Relaxed structures from a DFT study of an O vacancy near the interface of amorphous SiO2 on amorphous InGaZnO4 (model 2)

They can include metastable forms and reference structures, such as a clean host or a free molecule. Learned potentials proposed many of the starting structures, and made any amorphous part.

A periodic cell (Ga20In20O149Si35Zn20, charge -1, net moment 1 μB), relaxed in r2SCAN:
244
Lattice="11 0 0 0 11 0 0 0 26.7144" pbc="T T T"
O 7.013 1.504 0.148
In 8.411 5.899 0.144
In 0.02 9.037 0.082
Zn 9.024 1.145 0.218
O 3.511 9.062 0.179
O 7.231 4.025 0.526
Zn 10.691 3.539 0.605
O 6.699 7.03 0.763
O 6.804 9.622 0.961
O 9.758 10.535 0.988
Ga 2.563 10.542 1.112
O 9.713 7.758 1.244
Zn 2.664 7.573 1.265
Zn 6.06 0.41 1.4
Zn 2.335 2.548 1.713
O 3.938 6.219 1.668
O 4.236 0.057 1.815
O 9.518 2.405 1.769
O 1.427 9.196 1.808
O 0.999 4.062 2.003
O 1.61 0.854 2.15
O 9.058 5.313 2.1
In 8.49 9.184 2.26
Zn 10.549 0.715 2.431
Zn 10.674 6.529 2.371
In 7.848 3.412 2.544
In 5.687 6.647 2.583
O 3.571 3.327 2.883
O 1.462 6.825 2.906
O 6.538 1.837 3.157
In 2.804 5.216 3.16
O 7.447 7.601 3.456
Ga 4.499 10.205 3.456
O 8.889 10.777 3.521
O 6.697 5.015 3.605
Ga 1.584 8.568 3.63
O 3.49 8.695 3.676
O 6.304 10.139 3.746
In 0.009 3.591 3.775
Ga 8.449 5.942 3.841
Zn 4.769 2.324 3.966
O 0.105 1.612 4.216
Zn 1.867 0.806 4.264
Ga 7.305 0.608 4.409
O 9.075 4.039 4.369
O 4.386 6.213 4.413
O 10.03 6.715 4.401
O 3.809 0.584 4.477
O 0.865 9.991 4.602
O 1.519 4.606 5.027
Zn 10.039 0.082 5.123
Zn 6.833 8.633 5.102
Ga 5.68 5.09 5.294
O 4.534 3.568 5.547
O 1.747 7.747 5.516
Ga 3.662 7.663 5.452
O 8.571 1.333 5.585
O 4.972 8.965 5.938
Ga 2.724 3.561 6.078
In 0.212 6.293 6.087
O 6.595 6.697 6.09
O 8.228 9.562 6.097
O 6.123 0.93 6.166
O 2.286 1.751 6.239
In 8.973 3.222 6.375
O 6.985 4.194 6.383
Ga 1.027 9.45 6.445
In 4.253 0.017 6.481
O 10.91 10.938 6.915
O 9.489 5.286 7.093
O 3.915 6.644 7.054
Zn 7.809 0.361 7.243
Zn 6.075 2.648 7.21
O 2.63 9.831 7.236
Ga 7.672 5.769 7.299
Ga 0.819 1.459 7.385
O 10.824 2.995 7.367
O 10.815 8.268 7.399
Zn 5.525 7.707 7.467
Ga 9.01 8.81 7.544
O 2.746 4.057 7.837
O 7.998 2.224 8.077
O 1.013 6.058 8.18
Ga 2.905 5.864 8.349
O 8.157 7.381 8.336
O 4.338 0.565 8.54
Zn 10.872 4.492 8.609
Zn 3.268 2.457 8.823
O 8.359 10.108 8.773
O 5.32 3.029 8.932
O 7.085 5.252 9.047
O 5.383 8.728 9.01
O 1.57 1.428 9.066
In 3.485 9.647 9.139
Ga 0.597 7.755 9.187
O 2.505 7.714 9.608
Ga 8.54 2.666 9.757
Ga 8.653 6.13 9.79
Ga 5.553 4.599 9.854
O 4.005 5.635 9.869
O 0.469 9.521 9.951
Zn 9.843 10.56 9.975
O 9.427 4.346 10.074
O 10.27 7.031 10.23
In 7.047 8.964 10.192
O 9.874 1.487 10.266
In 5.187 1.233 10.361
Ga 0.643 1.956 10.544
O 3.625 2.589 10.792
O 7.207 2.024 10.937
O 0.972 3.736 11
Ga 3.534 7.052 11.146
O 7.821 7.137 11.133
O 3.466 10.537 11.051
O 6.08 10.531 11.357
Ga 2.732 3.894 11.642
O 8.791 9.744 11.568
O 5.859 4.735 11.726
In 1.53 9.977 11.678
O 5.152 7.835 11.8
O 0.916 0.94 12.034
Zn 10.43 4.485 12.068
In 9.655 7.858 12.198
In 7.716 0.41 12.309
O 2.891 5.655 12.31
O 2.644 8.251 12.407
Zn 6.74 3.267 12.473
In 6.508 6.505 12.633
In 4.454 9.657 12.718
O 8.6 3.577 12.928
O 10.717 6.193 12.888
Zn 1.416 6.916 13.229
O 0.274 9.015 13.32
O 2.985 3.266 13.387
O 6.315 1.717 13.523
In 1.56 1.759 13.825
O 10.867 3.033 13.823
O 8.124 7.387 13.77
O 2.354 10.616 13.872
O 9.062 0.999 13.992
Si 9.332 2.738 14.086
In 3.54 5.007 14.286
O 5.602 10.391 14.302
O 5.358 6.162 14.439
Si 1.114 9.781 14.494
Si 5.714 0.915 14.812
O 8.816 9.515 15.084
O 0.127 10.915 15.127
O 2.24 6.395 15.172
Si 9.528 10.943 15.224
O 4.288 1.478 15.34
Si 8.216 8.004 15.256
O 8.649 2.997 15.549
O 1.826 2.379 15.743
Si 5.381 7.173 15.741
O 4.104 8.165 15.673
O 1.513 8.823 15.718
O 6.716 8.038 15.868
O 6.711 1.214 16.088
Si 2.592 7.696 16.087
Si 3.313 2.38 16.239
O 4.014 3.942 16.223
O 9.117 7.151 16.287
O 9.165 0.641 16.621
Si 8.1 1.865 16.599
O 5.194 6.187 17.009
Si 9.557 5.896 17.239
Si 4.743 4.723 17.491
O 2.563 7.543 17.688
O 3.279 1.983 17.794
O 6.009 3.884 17.969
O 8.271 5.194 17.98
O 8.115 2.508 18.07
O 10.491 6.526 18.4
O 0.808 0.86 18.475
Si 7.504 3.908 18.595
O 3.697 4.853 18.688
Si 2.084 1.841 18.869
Si 2.668 7.983 19.242
O 1.469 3.269 19.315
O 9.909 9.843 19.355
O 3.063 9.533 19.472
Si 10.906 0.125 19.626
Si 10.947 6.707 19.937
O 1.274 7.614 19.95
O 3.784 7.108 19.998
O 2.92 1.15 20.078
O 7.493 3.922 20.205
Si 3.886 5.514 20.164
O 9.979 1.235 20.385
O 0.202 5.236 20.588
Si 2.605 10.648 20.574
Si 1.34 4.08 20.717
O 5.356 5.281 20.705
O 9.847 7.576 20.75
O 1.008 10.542 20.669
Si 9.366 9.116 20.752
O 2.737 4.837 21.069
O 7.765 9.159 21.053
Si 6.56 4.495 21.412
Si 9.405 0.745 21.834
O 1.06 2.952 21.834
O 7.781 0.664 21.907
O 9.873 10.155 21.936
O 3.236 10.472 22.015
O 5.89 3.292 22.249
O 7.358 5.535 22.314
Si 7.277 10.136 22.289
O 5.694 9.942 22.384
O 10.023 1.708 22.961
Si 4.424 10.659 23.072
Si 0.484 2.372 23.222
O 4.878 1.169 23.384
O 9.647 5.126 23.433
O 8.743 7.529 23.409
Si 5.324 2.692 23.624
Si 8.267 5.982 23.577
O 7.9 9.904 23.772
O 1.375 1.278 24.028
O 3.968 3.429 24.176
O 0.497 3.581 24.267
O 0.973 6.09 24.279
Si 8.87 8.776 24.439
O 3.883 9.993 24.423
Si 10.799 4.998 24.537
O 6.489 2.884 24.741
O 3.261 7.407 24.807
O 10.343 9.203 24.855
O 7.576 5.724 24.978
Si 2.096 6.436 25.395
Si 4.013 8.725 25.409
O 5.602 8.438 25.473
Si 1.219 1.302 25.664
Si 3.478 3.57 25.716
O 8.151 8.331 25.84
O 2.778 5.011 25.903
O 10.246 4.992 26.075
O 10.789 1.857 26.184
O 2.388 2.411 26.236
O 1.567 10.848 26.257
Si 6.393 2.954 26.368
O 4.78 3.211 26.649
O 1.328 7.194 26.59
Si 6.728 8.402 26.603

A periodic cell (Ga20In20O149Si35Zn20), relaxed in r2SCAN:
244
Lattice="11 0 0 0 11 0 0 0 26.7144" pbc="T T T"
In 8.409 5.752 0.096
O 3.521 9.033 0.149
In 10.996 9.019 0.065
Zn 9.032 1.14 0.242
O 6.992 1.419 0.161
O 7.258 3.921 0.535
Zn 10.738 3.49 0.623
O 6.729 6.884 0.753
O 6.803 9.457 0.912
Zn 5.899 0.143 0.988
O 9.753 10.529 1.002
Ga 2.549 10.501 1.112
Zn 2.661 7.541 1.238
O 9.739 7.795 1.299
Zn 2.363 2.537 1.731
O 3.968 6.235 1.699
O 4.234 0.026 1.804
O 9.544 2.39 1.794
O 1.446 9.156 1.82
O 1.026 4.058 2.022
O 9.086 5.312 2.103
O 1.633 0.835 2.162
In 8.498 9.221 2.275
Zn 10.714 6.549 2.363
Zn 10.573 0.717 2.457
In 7.903 3.426 2.594
In 5.732 6.655 2.6
O 3.545 3.317 2.967
O 1.496 6.821 2.953
In 2.853 5.236 3.202
O 6.612 1.998 3.38
O 7.479 7.636 3.466
Ga 4.57 10.259 3.483
O 8.949 10.814 3.549
Ga 1.636 8.58 3.649
O 6.761 5.062 3.653
O 3.54 8.752 3.721
In 0.072 3.607 3.809
Ga 8.5 5.975 3.845
O 6.373 10.188 3.768
Zn 4.826 2.395 4.033
Zn 1.926 0.824 4.271
O 0.174 1.634 4.26
Ga 7.374 0.663 4.44
O 9.154 4.061 4.415
O 4.447 6.257 4.427
O 10.078 6.726 4.435
O 3.864 0.627 4.505
O 0.925 10.01 4.628
O 1.553 4.637 5.091
Zn 6.892 8.678 5.126
Zn 10.095 0.094 5.165
Ga 5.739 5.142 5.342
Ga 3.729 7.717 5.467
O 4.572 3.647 5.603
O 1.802 7.778 5.556
O 8.638 1.341 5.665
O 5.037 9.02 5.975
In 0.261 6.334 6.131
O 6.654 6.734 6.137
O 8.322 9.57 6.099
Ga 2.776 3.619 6.153
O 6.179 0.972 6.256
O 2.377 1.801 6.313
In 9.04 3.246 6.426
O 7.049 4.226 6.423
In 4.303 0.09 6.533
Ga 1.102 9.486 6.475
O 10.998 10.978 6.947
O 3.985 6.68 7.046
O 9.561 5.31 7.135
Zn 7.86 0.395 7.302
Zn 6.16 2.694 7.294
Ga 7.742 5.798 7.335
O 2.699 9.891 7.282
Ga 0.898 1.492 7.442
O 10.896 3.029 7.429
Zn 5.574 7.758 7.503
O 10.882 8.326 7.455
Ga 9.061 8.843 7.579
O 2.827 4.12 7.913
O 8.053 2.282 8.154
O 1.075 6.098 8.196
Ga 2.983 5.957 8.38
O 8.22 7.405 8.357
O 4.42 0.641 8.611
Zn 10.972 4.528 8.671
O 8.384 10.135 8.783
Zn 3.345 2.509 8.886
O 5.421 3.074 9.035
O 1.659 1.458 9.125
O 7.202 5.251 9.081
O 5.429 8.761 9.061
Ga 0.673 7.828 9.237
In 3.548 9.729 9.194
O 2.583 7.754 9.556
Ga 8.599 2.723 9.837
O 4.181 5.765 9.832
Ga 8.719 6.192 9.827
Ga 5.669 4.658 9.949
Zn 9.85 10.602 10.005
O 0.51 9.588 10.053
O 9.963 1.53 10.188
O 9.499 4.406 10.185
O 10.343 7.08 10.253
In 7.048 8.986 10.3
In 5.285 1.367 10.455
Ga 0.687 2.022 10.556
O 3.689 2.658 10.868
O 1.027 3.83 10.919
O 7.376 2.19 11.148
Ga 3.698 7.095 11.144
O 3.5 10.612 11.08
O 7.884 7.158 11.17
O 6.112 10.651 11.329
O 8.751 9.786 11.512
Ga 2.74 3.921 11.698
O 5.96 4.75 11.777
In 1.572 10.15 11.76
O 5.296 7.882 11.88
Zn 10.574 4.714 11.986
O 0.893 1.135 12.146
In 9.676 8.001 12.228
O 2.997 5.696 12.259
O 2.703 8.283 12.283
In 7.659 0.422 12.464
Zn 6.989 3.429 12.747
In 6.698 6.452 12.773
In 4.407 9.66 12.776
O 10.76 6.356 12.903
Zn 1.473 7.066 13.183
O 0.318 9.1 13.322
O 6.229 1.858 13.521
O 2.613 3.424 13.472
O 8.081 4.805 13.668
O 10.387 3.619 13.799
O 8.117 7.73 13.756
O 2.471 10.51 13.809
O 9.008 0.708 13.901
In 0.929 2.153 13.932
O 5.639 10.483 14.201
In 3.509 5.087 14.278
O 5.328 6.207 14.438
Si 1.169 9.878 14.505
Si 5.646 0.997 14.777
Si 9.182 4.224 14.769
O 0.199 0.079 15.049
O 2.206 6.518 15.07
O 4.184 1.541 15.235
Si 9.557 10.977 15.201
Si 8.219 8.098 15.324
O 9.017 9.483 15.423
O 8.351 3.033 15.514
O 4.099 8.227 15.621
Si 5.358 7.209 15.746
O 1.651 2.462 15.774
O 1.502 8.931 15.766
O 6.689 8.077 15.886
Si 2.582 7.773 16.045
O 6.624 1.147 16.077
Si 3.184 2.4 16.149
O 3.878 3.979 16.174
O 9.031 7.079 16.253
O 9.213 0.78 16.554
Si 8.005 1.846 16.551
Si 9.395 5.631 16.866
O 5.114 6.193 16.986
Si 4.637 4.727 17.457
O 2.622 7.479 17.614
O 3.206 1.905 17.675
O 8.169 5.048 17.788
O 5.876 3.84 17.907
O 10.531 5.978 18.012
O 7.966 2.409 18.062
O 0.778 0.707 18.387
Si 7.38 3.838 18.515
O 3.604 4.826 18.667
Si 2.04 1.706 18.773
O 1.4 3.114 19.235
Si 2.539 7.863 19.182
O 9.877 9.715 19.21
O 2.96 9.396 19.461
Si 10.866 10.987 19.536
Si 10.797 6.439 19.561
O 1.05 7.458 19.628
O 2.902 1.022 19.966
O 7.38 3.946 20.122
O 3.557 6.999 20.075
Si 3.747 5.41 20.181
O 9.93 1.068 20.321
O 9.628 7.333 20.283
O 0.091 5.077 20.417
Si 9.274 8.903 20.532
Si 2.554 10.551 20.532
Si 1.22 3.925 20.625
O 0.956 10.461 20.631
O 5.21 5.21 20.763
O 7.686 8.974 20.923
O 2.608 4.667 21.04
Si 6.484 4.455 21.378
O 7.777 0.469 21.842
Si 9.401 0.504 21.757
O 0.932 2.807 21.758
O 9.811 9.883 21.779
O 3.194 10.437 21.983
O 5.907 3.218 22.244
Si 7.244 9.948 22.182
O 7.312 5.486 22.272
O 5.651 9.827 22.291
O 10.04 1.414 22.926
Si 4.417 10.573 23.009
Si 0.441 2.204 23.167
O 4.901 1.072 23.359
O 9.602 4.949 23.401
O 8.844 7.373 23.372
Si 8.257 5.861 23.528
Si 5.332 2.6 23.605
O 7.844 9.688 23.676
O 1.384 1.183 24.026
O 3.975 3.333 24.175
O 0.445 3.432 24.205
O 0.936 5.963 24.284
Si 8.879 8.646 24.376
O 3.916 9.893 24.376
Si 10.768 4.853 24.492
O 6.478 2.787 24.751
O 3.204 7.336 24.804
O 10.31 9.166 24.838
O 7.556 5.623 24.935
Si 2.053 6.349 25.393
Si 4.002 8.637 25.378
O 5.58 8.282 25.468
Si 1.215 1.247 25.655
Si 3.479 3.5 25.706
O 8.164 8.173 25.786
O 2.77 4.938 25.904
O 10.232 4.87 26.046
O 10.798 1.812 26.203
O 2.392 2.343 26.243
O 1.542 10.789 26.268
Si 6.383 2.88 26.373
O 1.3 7.12 26.6
Si 6.748 8.226 26.553
O 4.776 3.157 26.663

A periodic cell (Ga20In20O149Si35Zn20, charge +1, net moment 1 μB), relaxed in r2SCAN:
244
Lattice="11 0 0 0 11 0 0 0 26.7144" pbc="T T T"
In 8.407 5.843 0.116
In 10.999 9.047 0.087
Zn 9.029 1.179 0.231
O 6.993 1.493 0.162
O 3.534 9.073 0.188
O 7.25 3.993 0.542
Zn 10.718 3.548 0.601
O 6.698 6.947 0.762
O 6.77 9.524 0.932
Zn 5.897 0.232 1.004
O 9.734 10.559 0.995
Ga 2.541 10.545 1.109
Zn 2.665 7.583 1.255
O 9.717 7.809 1.295
Zn 2.349 2.564 1.701
O 3.937 6.236 1.694
O 4.219 0.09 1.798
O 9.549 2.436 1.808
O 1.429 9.202 1.819
O 1.014 4.095 2.008
O 9.067 5.338 2.11
O 1.608 0.869 2.16
In 8.471 9.227 2.257
Zn 10.555 0.725 2.437
Zn 10.685 6.562 2.366
In 7.868 3.443 2.569
In 5.693 6.664 2.592
O 1.463 6.844 2.942
O 3.498 3.32 2.982
In 2.797 5.239 3.172
O 6.577 1.988 3.328
Ga 4.535 10.256 3.444
O 7.439 7.641 3.46
O 8.912 10.803 3.537
O 6.719 5.063 3.631
Ga 1.606 8.596 3.632
In 0.007 3.59 3.744
O 3.512 8.746 3.7
Ga 8.46 5.988 3.836
O 6.329 10.18 3.762
Zn 4.794 2.374 3.997
Zn 1.891 0.831 4.243
O 0.132 1.634 4.256
Ga 7.335 0.656 4.394
O 9.113 4.075 4.397
O 4.392 6.239 4.429
O 10.026 6.756 4.43
O 3.826 0.615 4.478
O 0.89 10.011 4.617
Zn 10.063 0.101 5.133
O 1.493 4.624 5.062
Zn 6.838 8.678 5.1
Ga 5.697 5.12 5.304
Ga 3.677 7.696 5.457
O 1.758 7.765 5.54
O 8.587 1.333 5.619
O 4.542 3.615 5.595
O 4.986 8.991 5.964
Ga 2.725 3.587 6.088
In 0.223 6.307 6.083
O 6.609 6.716 6.107
O 8.231 9.576 6.123
O 6.122 0.947 6.218
O 2.328 1.771 6.279
In 8.989 3.228 6.377
O 7.011 4.213 6.388
Ga 1.044 9.461 6.45
In 4.252 0.046 6.481
O 10.927 10.944 6.93
O 9.514 5.301 7.112
O 3.919 6.681 7.068
Zn 7.806 0.368 7.247
Zn 6.086 2.676 7.201
Ga 7.695 5.781 7.296
O 2.643 9.851 7.254
Ga 0.836 1.466 7.387
O 10.827 2.994 7.393
O 10.823 8.284 7.413
Zn 5.546 7.723 7.466
Ga 9.02 8.82 7.555
O 2.74 4.079 7.855
O 8.005 2.236 8.093
O 1.019 6.077 8.189
Ga 2.912 5.884 8.345
O 8.17 7.389 8.346
O 4.352 0.563 8.56
Zn 10.885 4.502 8.61
Zn 3.267 2.471 8.823
O 8.354 10.107 8.796
O 5.329 3.046 8.931
O 7.095 5.262 9.044
O 5.397 8.709 9.031
O 1.584 1.429 9.072
In 3.514 9.644 9.136
Ga 0.59 7.764 9.188
O 2.499 7.74 9.623
Ga 8.552 2.669 9.766
Ga 5.559 4.621 9.841
Ga 8.656 6.134 9.791
O 4.017 5.662 9.865
O 0.429 9.52 9.965
Zn 9.822 10.578 9.998
O 9.433 4.353 10.079
O 10.264 7.041 10.236
In 7.053 8.969 10.2
In 5.217 1.256 10.338
O 9.881 1.495 10.285
Ga 0.653 1.954 10.543
O 3.659 2.593 10.792
O 7.214 2.01 10.942
O 0.991 3.736 10.986
O 3.457 10.51 11.046
O 7.813 7.146 11.127
Ga 3.533 7.049 11.155
O 6.055 10.542 11.326
Ga 2.741 3.877 11.65
O 8.742 9.748 11.583
O 5.888 4.751 11.705
In 1.525 9.963 11.658
O 5.149 7.851 11.811
O 0.942 0.931 12.022
Zn 10.446 4.468 12.078
In 9.649 7.854 12.204
O 2.913 5.636 12.312
In 7.647 0.387 12.353
O 2.635 8.23 12.407
Zn 6.741 3.276 12.463
In 6.502 6.515 12.631
In 4.404 9.648 12.735
O 8.593 3.584 12.909
O 10.723 6.188 12.87
Zn 1.424 6.881 13.242
O 0.254 9.016 13.26
O 2.988 3.243 13.382
O 6.283 1.737 13.503
In 1.553 1.736 13.824
O 10.858 3.013 13.767
O 8.125 7.356 13.752
O 2.363 10.571 13.84
O 9.038 0.982 13.94
Si 9.323 2.728 14.057
O 5.637 10.403 14.229
In 3.526 4.969 14.311
O 5.346 6.133 14.402
Si 1.1 9.756 14.453
Si 5.702 0.919 14.798
O 8.811 9.495 15.023
O 0.12 10.911 15.058
O 2.232 6.368 15.156
Si 8.208 7.985 15.241
Si 9.518 10.924 15.182
O 4.266 1.434 15.332
O 8.658 2.974 15.521
O 4.085 8.148 15.601
O 1.819 2.365 15.724
Si 5.362 7.154 15.705
O 1.477 8.779 15.661
O 6.692 8.03 15.81
O 6.713 1.206 16.053
Si 2.581 7.683 16.067
Si 3.3 2.348 16.243
O 4.014 3.909 16.204
O 9.099 7.143 16.278
O 9.162 0.618 16.577
Si 8.104 1.85 16.581
O 5.164 6.168 16.962
Si 9.553 5.891 17.241
Si 4.741 4.702 17.479
O 2.573 7.568 17.662
O 3.26 1.958 17.791
O 6.016 3.872 17.934
O 8.118 2.489 18.046
O 8.271 5.173 17.963
O 10.478 6.532 18.397
O 0.798 0.848 18.487
Si 7.504 3.888 18.584
O 3.693 4.835 18.667
Si 2.075 1.824 18.886
Si 2.673 7.982 19.232
O 1.468 3.258 19.317
O 9.9 9.838 19.369
O 3.068 9.527 19.48
Si 10.901 0.114 19.645
Si 10.946 6.703 19.935
O 1.279 7.601 19.927
O 3.794 7.094 19.962
O 2.918 1.138 20.088
Si 3.886 5.502 20.146
O 7.484 3.891 20.19
O 9.98 1.225 20.41
O 0.199 5.23 20.58
Si 2.603 10.634 20.588
Si 1.339 4.077 20.715
O 5.358 5.261 20.677
O 1.007 10.527 20.68
O 9.854 7.569 20.757
Si 9.364 9.106 20.767
O 2.737 4.837 21.056
O 7.764 9.146 21.07
Si 6.557 4.482 21.396
O 1.065 2.957 21.843
Si 9.411 0.731 21.86
O 7.788 0.651 21.95
O 9.872 10.139 21.96
O 3.222 10.46 22.037
O 5.886 3.297 22.258
O 7.365 5.527 22.286
Si 7.274 10.121 22.303
O 5.688 9.948 22.384
O 10.037 1.695 22.984
Si 4.422 10.663 23.075
Si 0.494 2.37 23.226
O 4.86 1.176 23.394
O 9.636 5.074 23.434
O 8.772 7.488 23.413
Si 5.313 2.696 23.626
Si 8.265 5.949 23.559
O 7.873 9.852 23.794
O 1.389 1.281 24.044
O 3.963 3.439 24.193
O 0.515 3.574 24.286
O 0.945 6.096 24.291
Si 8.87 8.738 24.437
O 3.917 10.002 24.449
Si 10.792 4.981 24.532
O 6.471 2.874 24.758
O 3.217 7.421 24.812
O 10.326 9.203 24.871
O 7.559 5.684 24.957
Si 2.066 6.44 25.404
Si 4.008 8.713 25.405
O 5.585 8.355 25.463
Si 1.218 1.309 25.67
Si 3.47 3.585 25.725
O 8.161 8.247 25.84
O 2.76 5.021 25.922
O 10.245 4.984 26.08
O 10.793 1.866 26.208
O 2.389 2.416 26.265
O 1.552 10.85 26.267
Si 6.377 2.955 26.378
O 1.309 7.196 26.615
Si 6.725 8.296 26.572
O 4.77 3.229 26.676

A periodic cell (Ga20In20O149Si35Zn20, charge +2), relaxed in r2SCAN:
244
Lattice="11 0 0 0 11 0 0 0 26.7144" pbc="T T T"
In 8.418 5.851 0.132
In 0.003 9.037 0.088
Zn 9.03 1.17 0.239
O 6.998 1.494 0.163
O 3.534 9.061 0.188
O 7.254 3.997 0.546
Zn 10.719 3.542 0.603
O 6.699 6.947 0.761
O 6.768 9.525 0.934
Zn 5.902 0.237 1.015
O 9.735 10.546 0.993
Ga 2.543 10.531 1.113
Zn 2.666 7.569 1.258
O 9.711 7.786 1.281
Zn 2.349 2.551 1.712
O 3.937 6.223 1.695
O 4.219 0.081 1.798
O 9.555 2.427 1.815
O 1.43 9.188 1.821
O 1.018 4.084 2.007
O 9.075 5.326 2.119
O 1.605 0.856 2.161
In 8.471 9.213 2.253
Zn 10.555 0.709 2.441
Zn 10.686 6.557 2.371
In 7.871 3.436 2.571
In 5.695 6.651 2.591
O 1.463 6.833 2.948
O 3.494 3.306 2.997
In 2.798 5.228 3.173
O 6.579 1.974 3.318
Ga 4.536 10.245 3.441
O 7.441 7.63 3.459
O 8.918 10.787 3.535
O 6.723 5.053 3.635
Ga 1.609 8.585 3.635
In 0.007 3.575 3.74
O 3.515 8.734 3.702
Ga 8.462 5.98 3.842
O 6.33 10.169 3.764
Zn 4.8 2.362 3.996
Zn 1.893 0.816 4.239
O 0.137 1.623 4.266
Ga 7.341 0.644 4.384
O 9.118 4.068 4.404
O 4.396 6.226 4.432
O 10.025 6.755 4.436
O 3.826 0.605 4.473
O 0.89 9.998 4.619
Zn 10.065 0.089 5.134
O 1.493 4.609 5.067
Zn 6.839 8.668 5.097
Ga 5.701 5.11 5.306
Ga 3.682 7.683 5.457
O 1.764 7.753 5.545
O 8.586 1.321 5.614
O 4.551 3.6 5.603
O 4.987 8.98 5.97
Ga 2.73 3.568 6.082
In 0.231 6.293 6.075
O 6.619 6.709 6.112
O 8.229 9.564 6.128
O 6.12 0.938 6.218
O 2.334 1.752 6.29
In 8.989 3.216 6.375
O 7.015 4.207 6.396
Ga 1.047 9.448 6.448
In 4.25 0.036 6.473
O 10.924 10.926 6.936
O 9.521 5.293 7.126
O 3.929 6.665 7.072
Zn 7.802 0.356 7.236
Zn 6.077 2.667 7.19
Ga 7.7 5.772 7.301
O 2.643 9.844 7.255
Ga 0.835 1.45 7.385
O 10.819 2.972 7.406
O 10.829 8.271 7.421
Zn 5.551 7.715 7.464
Ga 9.028 8.81 7.551
O 2.739 4.052 7.854
O 8.008 2.222 8.091
O 1.036 6.066 8.19
Ga 2.923 5.852 8.335
O 8.177 7.385 8.362
O 4.354 0.551 8.557
Zn 10.894 4.495 8.595
Zn 3.262 2.439 8.815
O 8.365 10.101 8.796
O 5.331 3.032 8.929
O 5.404 8.687 9.041
O 1.57 1.405 9.079
O 7.103 5.252 9.056
In 3.527 9.632 9.126
Ga 0.606 7.748 9.181
O 2.51 7.743 9.633
Ga 8.559 2.667 9.753
Ga 5.561 4.604 9.836
Ga 8.671 6.121 9.787
O 4.011 5.638 9.872
O 0.43 9.494 9.987
Zn 9.846 10.575 9.969
O 9.446 4.343 10.09
O 10.291 7.008 10.24
In 7.073 8.958 10.184
In 5.223 1.243 10.329
O 9.866 1.485 10.325
Ga 0.649 1.948 10.546
O 3.655 2.568 10.789
O 7.214 2.023 10.933
O 1.002 3.725 10.996
O 3.481 10.506 11.042
Ga 3.541 7.048 11.144
O 7.84 7.137 11.137
O 6.087 10.536 11.328
Ga 2.761 3.876 11.631
O 8.771 9.738 11.583
O 5.873 4.731 11.713
In 1.55 9.96 11.653
O 5.16 7.837 11.809
O 0.941 0.919 12.024
Zn 10.457 4.483 12.05
In 9.684 7.856 12.171
In 7.708 0.41 12.294
O 2.911 5.638 12.309
O 2.656 8.231 12.416
Zn 6.734 3.259 12.467
In 6.509 6.495 12.606
In 4.442 9.65 12.716
O 8.583 3.583 12.93
O 10.72 6.187 12.897
Zn 1.432 6.887 13.22
O 0.273 9.008 13.277
O 3.017 3.243 13.372
O 6.309 1.695 13.492
In 1.574 1.743 13.8
O 10.871 3.021 13.769
O 8.132 7.347 13.76
O 2.385 10.577 13.841
O 9.055 0.982 13.954
Si 9.34 2.732 14.057
In 3.538 4.976 14.287
O 5.636 10.366 14.264
O 5.37 6.138 14.41
Si 1.131 9.756 14.453
Si 5.72 0.894 14.79
O 8.843 9.489 15.069
O 0.146 10.904 15.07
O 2.25 6.363 15.17
Si 8.184 8.019 15.204
Si 9.551 10.933 15.184
O 4.293 1.434 15.329
O 8.701 2.984 15.544
O 1.83 2.359 15.708
Si 5.379 7.132 15.723
O 4.113 8.132 15.655
O 1.506 8.785 15.673
O 6.721 8.005 15.873
O 6.736 1.203 16.047
Si 2.596 7.676 16.076
Si 3.311 2.339 16.225
O 4.021 3.907 16.195
O 9.098 7.116 16.276
O 9.186 0.613 16.586
Si 8.125 1.839 16.569
O 5.231 6.132 16.982
Si 4.729 4.682 17.477
Si 9.241 6.23 17.554
O 2.563 7.546 17.677
O 3.264 1.962 17.778
O 8.22 5.126 17.942
O 8.132 2.474 18.048
O 5.986 3.823 17.965
O 0.801 0.836 18.477
O 10.466 6.497 18.462
Si 7.447 3.799 18.628
O 3.682 4.842 18.66
Si 2.08 1.812 18.871
Si 2.702 7.979 19.236
O 1.472 3.248 19.315
O 9.916 9.802 19.376
O 3.088 9.52 19.481
Si 10.912 0.097 19.639
O 1.298 7.594 19.936
Si 10.996 6.692 20.045
O 3.808 7.084 19.974
O 2.926 1.131 20.072
Si 3.9 5.49 20.145
O 7.506 3.884 20.215
O 9.981 1.203 20.395
O 0.228 5.204 20.607
O 5.385 5.242 20.64
Si 2.619 10.633 20.588
Si 1.374 4.036 20.731
O 1.021 10.507 20.666
O 9.856 7.554 20.776
Si 9.377 9.109 20.795
O 2.762 4.816 21.061
O 7.778 9.136 21.074
Si 6.557 4.479 21.425
O 1.093 2.918 21.846
O 7.794 0.64 21.929
Si 9.415 0.729 21.857
O 9.894 10.139 21.968
O 3.23 10.469 22.036
O 5.876 3.296 22.266
O 7.369 5.535 22.288
Si 7.272 10.117 22.307
O 5.689 9.935 22.375
O 10.038 1.702 22.97
Si 4.429 10.654 23.082
Si 0.501 2.355 23.238
O 4.886 1.162 23.397
O 9.644 5.088 23.424
O 8.764 7.5 23.406
Si 5.314 2.687 23.643
Si 8.271 5.958 23.571
O 7.883 9.864 23.79
O 1.385 1.264 24.053
O 3.957 3.418 24.197
O 0.516 3.573 24.272
O 0.951 6.09 24.285
Si 8.87 8.743 24.444
O 3.914 9.991 24.446
Si 10.795 4.98 24.532
O 6.476 2.882 24.762
O 3.222 7.41 24.808
O 10.331 9.197 24.868
O 7.571 5.688 24.965
Si 2.07 6.432 25.404
Si 4.009 8.702 25.407
O 5.588 8.354 25.459
Si 1.217 1.296 25.683
Si 3.469 3.574 25.734
O 8.157 8.255 25.838
O 2.759 5.011 25.919
O 10.245 4.976 26.075
O 10.79 1.861 26.205
O 2.389 2.404 26.27
O 1.549 10.835 26.273
Si 6.382 2.958 26.386
O 1.311 7.188 26.612
Si 6.722 8.297 26.575
O 4.772 3.223 26.679
